Relaxed surfaces of Fr2Nd2CdMgPo6 (Amm2)

Miller indices refer to the conventional cell with roughly a = 12.3 Å, b = 4.7 Å, c = 17.6 Å. A slab's termination, or an adsorbate's site, needn't be the most stable one. Unless it was free, the lattice is the bulk crystal's, which may come from another functional.

A (001) slab (4 Cd, 8 Fr, 4 Mg, 8 Nd and 24 Po atoms), relaxed in r2SCAN with the first 28 atoms held:
48
Lattice="9.4327 0 0 0 12.3752 0 0 0 34.439" pbc="T T F"
Nd 0 3.063 12.812
Nd 4.716 3.063 12.812
Nd 0 9.312 12.812
Nd 4.716 9.312 12.812
Mg 2.358 6.188 13.456
Mg 7.075 6.188 13.456
Po 0 0 13.965
Po 4.716 0 13.965
Po 2.358 3.766 14.982
Po 7.075 3.766 14.982
Po 2.358 8.609 14.982
Po 7.075 8.609 14.982
Fr 2.358 0 17.22
Fr 7.075 0 17.22
Fr 0 6.188 17.295
Fr 4.716 6.188 17.295
Po 0 2.464 19.467
Po 4.716 2.464 19.467
Po 0 9.912 19.467
Po 4.716 9.912 19.467
Po 2.358 6.188 20.585
Po 7.075 6.188 20.585
Cd 0 0 20.993
Cd 4.716 0 20.993
Nd 2.358 3.063 21.681
Nd 7.075 3.063 21.681
Nd 2.358 9.312 21.681
Nd 7.075 9.312 21.681
Fr 0 0 8.664
Fr 2.363 6.188 8.801
Fr 7.07 6.188 8.801
Po 2.364 2.485 10.552
Po 7.069 2.485 10.552
Po 2.364 9.89 10.552
Po 7.069 9.89 10.552
Po 0 6.188 11.724
Po 4.716 6.188 11.725
Cd 2.385 0 12.112
Cd 7.047 0 12.112
Mg 0 6.188 22.421
Mg 4.716 6.188 22.432
Po 2.387 0 22.809
Po 7.045 0 22.809
Po 0 3.708 23.824
Po 4.716 3.703 23.792
Po 0 8.667 23.824
Po 4.716 8.672 23.792
Fr 0 0 25.768

A (001) slab (4 Cd, 8 Fr, 4 Mg, 8 Nd and 24 Po atoms), relaxed in r2SCAN with the first 24 atoms held:
48
Lattice="9.4327 0 0 0 12.3752 0 0 0 34.439" pbc="T T F"
Mg 0 6.188 13.381
Mg 4.716 6.188 13.381
Po 2.358 0 13.89
Po 7.075 0 13.89
Po 0 3.766 14.907
Po 4.716 3.766 14.907
Po 0 8.609 14.907
Po 4.716 8.609 14.907
Fr 0 0 17.144
Fr 4.716 0 17.144
Fr 2.358 6.188 17.22
Fr 7.075 6.188 17.22
Po 2.358 2.464 19.392
Po 7.075 2.464 19.392
Po 2.358 9.912 19.392
Po 7.075 9.912 19.392
Po 0 6.188 20.51
Po 4.716 6.188 20.51
Cd 2.358 0 20.918
Cd 7.075 0 20.918
Nd 0 3.063 21.606
Nd 4.716 3.063 21.606
Nd 0 9.312 21.606
Nd 4.716 9.312 21.606
Fr 0 6.188 8.683
Po 0 2.483 10.524
Po 4.716 2.501 10.538
Po 0 9.892 10.524
Po 4.716 9.874 10.538
Po 2.384 6.188 11.663
Po 7.049 6.188 11.663
Cd 4.716 0 11.934
Cd 0 0 11.984
Nd 2.367 3.037 12.684
Nd 7.066 3.037 12.684
Nd 2.367 9.338 12.684
Nd 7.066 9.338 12.684
Mg 2.387 6.188 22.278
Mg 7.046 6.188 22.278
Po 0 0 22.76
Po 4.716 0 22.759
Po 2.363 3.744 23.823
Po 7.07 3.744 23.823
Po 2.363 8.631 23.823
Po 7.07 8.631 23.823
Fr 2.363 0 25.65
Fr 7.069 0 25.65
Fr 0 6.188 25.775

A (013) slab (3 Cd, 6 Fr, 3 Mg, 6 Nd and 18 Po atoms), relaxed in r2SCAN with the first 12 atoms held:
36
Lattice="11.3454 0 0 0 12.3752 0 0 0 26.9303" pbc="T T F"
Mg 4.501 6.188 12.037
Fr 8.972 6.188 12.587
Po 1.67 6.188 12.795
Po 5.694 3.766 12.988
Po 5.694 8.609 12.988
Nd 2.527 3.063 13.479
Nd 2.527 9.312 13.479
Po 10.671 2.464 13.942
Po 10.671 9.912 13.942
Po 3.429 0 14.198
Fr 7.443 0 14.384
Cd 0.518 0 14.893
Mg 7.394 6.188 8.753
Fr 0.508 6.188 8.892
Po 8.538 3.712 9.097
Po 4.554 6.188 9.073
Po 8.538 8.663 9.097
Nd 5.534 3.069 9.982
Nd 5.534 9.307 9.982
Po 2.316 2.493 10.245
Po 2.316 9.882 10.245
Po 6.32 0 10.25
Fr 10.376 0 10.258
Cd 3.512 0 11.143
Mg 1.545 6.188 15.79
Po 2.723 3.728 16.679
Fr 6.052 6.188 16.655
Po 10.158 6.188 16.731
Po 2.723 8.648 16.679
Nd 10.87 3.067 16.979
Nd 10.87 9.309 16.979
Po 0.541 0 17.902
Po 7.838 2.541 17.856
Po 7.838 9.834 17.856
Fr 4.573 0 18.083
Cd 8.964 0 18.099

A (101) slab (3 Cd, 6 Fr, 3 Mg, 6 Nd and 18 Po atoms), relaxed in r2SCAN with the first 18 atoms held:
36
Lattice="4.7164 0 0 0 21.6291 0 0 0 32.6868" pbc="T T F"
Po 0 6.904 13.074
Po 2.358 2.84 13.191
Cd 2.358 13.989 13.425
Mg 0 4.267 14.187
Po 0 15.499 14.479
Po 2.358 11.328 14.572
Po 0 21.421 15.606
Nd 0 12.801 16.331
Fr 2.358 18.168 16.34
Nd 2.358 1.951 16.381
Fr 2.358 7.415 16.383
Po 0 4.133 17.046
Po 2.358 14.178 18.149
Po 0 10.114 18.266
Cd 0 21.263 18.499
Mg 2.358 11.541 19.262
Po 2.358 1.144 19.553
Po 0 18.602 19.647
Cd 0 6.657 8.778
Po 2.358 8.222 9.109
Po 0 3.955 9.571
Po 2.358 14.131 10.534
Nd 2.358 5.525 11.229
Fr 0 10.791 11.297
Nd 0 16.298 11.421
Po 2.358 18.427 11.549
Fr 0 21.589 11.521
Po 2.358 7.114 21.147
Fr 0 3.977 21.186
Nd 0 9.241 21.322
Nd 2.358 20.078 21.425
Fr 0 14.757 21.466
Po 2.358 11.418 22.122
Po 0 21.52 23.185
Po 2.358 17.416 23.568
Mg 0 18.875 24.011
